Relaxed structures: Im-3m Nb(100) on Pm-3m VIr3(100)

5 cells of Nb(100) on 4 of VIr3(100), with [012] along [010]; the film is strained by +3.2% and +3.2% in the plane and −3.3% along its normal. The learned potential PET-MAD placed the film on the substrate, for up to three pairs of terminations. DFT then relaxed up to 6 Å on each side of the interface, with the rest of the substrate held and the rest of the film rigid, and the same atoms of each slab alone.

The interface (Ir48Nb35V16), relaxed in r2SCAN+rVV10:
99
Lattice="7.5993 0 0 0 7.5993 0 0 0 38.4" pbc="T T F"
Ir 1.901 1.896 6.872
Ir 5.7 1.896 6.872
Ir 1.901 5.696 6.872
Ir 5.7 5.696 6.872
V 0.007 3.798 6.981
V 3.806 3.798 6.981
V 0.007 7.598 6.981
V 3.806 7.598 6.981
Ir 0.001 1.897 8.745
Ir 3.801 1.897 8.745
Ir 1.9 3.798 8.745
Ir 5.7 3.798 8.745
Ir 0.001 5.696 8.745
Ir 3.801 5.696 8.745
Ir 1.9 7.598 8.745
Ir 5.7 7.598 8.745
Ir 1.898 1.898 10.666
Ir 5.698 1.898 10.666
V 0.003 3.798 10.75
V 3.803 3.798 10.75
Ir 1.898 5.697 10.666
Ir 5.698 5.697 10.666
V 0.003 7.597 10.75
V 3.803 7.597 10.75
Ir 1.9 0 12.579
Ir 5.699 0 12.579
Ir 0 1.9 12.579
Ir 3.8 1.9 12.579
Ir 1.9 3.8 12.579
Ir 5.699 3.8 12.579
Ir 0 5.699 12.579
Ir 3.8 5.699 12.579
V 0 0 14.479
V 3.8 0 14.479
Ir 1.9 1.9 14.479
Ir 5.699 1.9 14.479
V 0 3.8 14.479
V 3.8 3.8 14.479
Ir 1.9 5.699 14.479
Ir 5.699 5.699 14.479
Ir 3.791 1.898 16.335
Ir 1.898 3.808 16.335
Ir 5.701 3.792 16.335
Ir 3.808 5.701 16.335
Ir 1.903 0.007 16.364
Ir 7.593 1.903 16.364
Ir 0.007 5.697 16.364
Ir 5.696 7.593 16.364
V 0 0 18.321
V 3.8 0 18.292
Ir 5.598 1.929 18.271
Ir 1.929 2.002 18.271
V 0 3.8 18.292
Ir 5.67 5.598 18.271
Ir 2.001 5.67 18.271
V 3.8 3.8 18.535
Ir 1.896 0.036 19.987
Ir 7.564 1.896 19.988
Ir 0.035 5.704 19.988
Ir 5.703 7.564 19.988
Ir 3.769 1.867 20.296
Ir 1.867 3.831 20.295
Ir 5.733 3.77 20.296
Ir 3.83 5.733 20.294
Nb 3.799 3.802 22.123
Nb 5.633 1.119 22.175
Nb 1.114 1.97 22.178
Nb 6.484 5.633 22.177
Nb 1.967 6.487 22.177
Nb 3.167 1.472 23.726
Nb 6.128 3.17 23.727
Nb 1.468 4.436 23.727
Nb 4.432 6.134 23.726
Nb -0.001 0.003 23.873
Nb 5.308 0.804 25.332
Nb 0.799 2.296 25.332
Nb 6.8 5.313 25.333
Nb 2.292 6.804 25.332
Nb 3.799 3.804 25.385
Nb 0.001 0.006 26.91
Nb 3.04 1.526 26.91
Nb 6.08 3.046 26.91
Nb 1.521 4.566 26.91
Nb 4.56 6.085 26.91
Nb 5.322 0.767 28.518
Nb 0.763 2.287 28.518
Nb 3.802 3.807 28.518
Nb 6.842 5.327 28.518
Nb 2.283 6.847 28.518
Nb 0 0.005 30.151
Nb 3.039 1.525 30.151
Nb 6.079 3.045 30.151
Nb 1.52 4.564 30.151
Nb 4.559 6.084 30.151
Nb 5.318 0.76 31.537
Nb 0.758 2.28 31.537
Nb 3.798 3.799 31.537
Nb 6.838 5.319 31.537
Nb 2.278 6.839 31.537

The strained slab of Im-3m Nb(100) alone (Nb35), relaxed in r2SCAN+rVV10:
35
Lattice="7.5993 0 0 0 7.5993 0 0 0 22.4" pbc="T T F"
Nb 5.317 0.767 6.638
Nb 0.757 2.287 6.638
Nb 3.797 3.806 6.638
Nb 6.837 5.326 6.638
Nb 2.277 6.846 6.638
Nb 7.597 0.007 7.999
Nb 3.037 1.527 7.999
Nb 6.077 3.047 7.999
Nb 1.517 4.567 7.999
Nb 4.557 6.087 7.999
Nb 5.317 0.768 9.622
Nb 0.758 2.288 9.622
Nb 3.797 3.808 9.622
Nb 6.837 5.327 9.622
Nb 2.278 6.847 9.622
Nb 7.598 0.009 11.196
Nb 3.039 1.528 11.196
Nb 6.078 3.048 11.196
Nb 1.519 4.568 11.196
Nb 4.559 6.088 11.196
Nb 5.32 0.77 12.804
Nb 0.761 2.29 12.804
Nb 3.801 3.81 12.804
Nb 6.84 5.33 12.804
Nb 2.281 6.85 12.804
Nb 7.597 0.007 14.437
Nb 3.038 1.527 14.437
Nb 6.077 3.047 14.437
Nb 1.518 4.567 14.437
Nb 4.557 6.087 14.437
Nb 5.316 0.762 15.823
Nb 0.756 2.282 15.823
Nb 3.796 3.802 15.823
Nb 6.836 5.322 15.823
Nb 2.276 6.842 15.823

The interface (Ir48Nb35V16), relaxed in r2SCAN+rVV10:
99
Lattice="7.5993 0 0 0 7.5993 0 0 0 38.4" pbc="T T F"
Ir 1.906 -0.001 6.918
Ir 5.706 -0.001 6.918
Ir 0.002 1.901 6.917
Ir 3.801 1.901 6.917
Ir 1.906 3.799 6.918
Ir 5.706 3.799 6.918
Ir 0.002 5.7 6.917
Ir 3.801 5.7 6.917
V 0.005 0 8.636
V 3.805 0 8.636
V 0.005 3.8 8.636
V 3.805 3.8 8.636
Ir 1.898 1.899 8.7
Ir 5.698 1.899 8.7
Ir 1.898 5.699 8.7
Ir 5.698 5.699 8.7
Ir 1.899 0.001 10.624
Ir 5.699 0.001 10.624
Ir 0 1.9 10.624
Ir 3.8 1.9 10.624
Ir 1.899 3.8 10.624
Ir 5.699 3.8 10.624
Ir 0 5.699 10.624
Ir 3.8 5.699 10.624
V 0 0 12.501
V 3.8 0 12.501
Ir 1.9 1.9 12.501
Ir 5.699 1.9 12.501
V 0 3.8 12.501
V 3.8 3.8 12.501
Ir 1.9 5.699 12.501
Ir 5.699 5.699 12.501
Ir 1.9 0 14.4
Ir 5.699 0 14.4
Ir 0 1.9 14.4
Ir 3.8 1.9 14.4
Ir 1.9 3.8 14.4
Ir 5.699 3.8 14.4
Ir 0 5.699 14.4
Ir 3.8 5.699 14.4
V 0.002 0 16.272
V 3.8 0.001 16.272
Ir 1.899 1.9 16.28
Ir 5.699 1.9 16.295
V 0.001 3.799 16.272
V 3.799 3.799 16.272
Ir 1.9 5.7 16.295
Ir 5.699 5.7 16.319
Ir 3.83 1.923 18.172
Ir 7.569 1.877 18.172
Ir 1.877 3.83 18.172
Ir 5.706 3.831 18.239
Ir 3.83 5.694 18.24
Ir 7.569 5.707 18.24
Ir 1.923 7.57 18.172
Ir 5.693 7.569 18.24
Ir 1.9 1.9 19.898
V 0.102 0.001 20.06
V 3.8 0.103 20.059
Ir 5.699 1.901 20.079
V 0.001 3.698 20.06
V 3.697 3.8 20.06
Ir 1.899 5.7 20.079
Ir 5.7 5.701 20.363
Nb 6.182 0.347 22.094
Nb 5.215 3.458 22.093
Nb 0.343 5.22 22.094
Nb 3.454 6.186 22.093
Nb 1.897 1.906 22.277
Nb 4.173 1.085 23.668
Nb 7.223 2.725 23.669
Nb 2.719 4.179 23.668
Nb 5.698 5.704 23.716
Nb 1.079 7.229 23.668
Nb 6.423 0.391 25.281
Nb 1.9 1.905 25.279
Nb 4.975 3.421 25.28
Nb 0.385 4.981 25.282
Nb 3.414 6.43 25.28
Nb 4.181 1.147 26.837
Nb 7.221 2.667 26.837
Nb 2.661 4.187 26.837
Nb 5.701 5.707 26.837
Nb 1.141 7.227 26.837
Nb 6.463 0.389 28.445
Nb 1.903 1.909 28.445
Nb 4.943 3.429 28.445
Nb 0.383 4.949 28.445
Nb 3.423 6.468 28.445
Nb 4.18 1.146 30.078
Nb 7.219 2.666 30.078
Nb 2.66 4.186 30.078
Nb 5.699 5.706 30.078
Nb 1.14 7.226 30.078
Nb 6.458 0.381 31.463
Nb 1.899 1.901 31.463
Nb 4.938 3.421 31.463
Nb 0.379 4.941 31.463
Nb 3.418 6.46 31.463
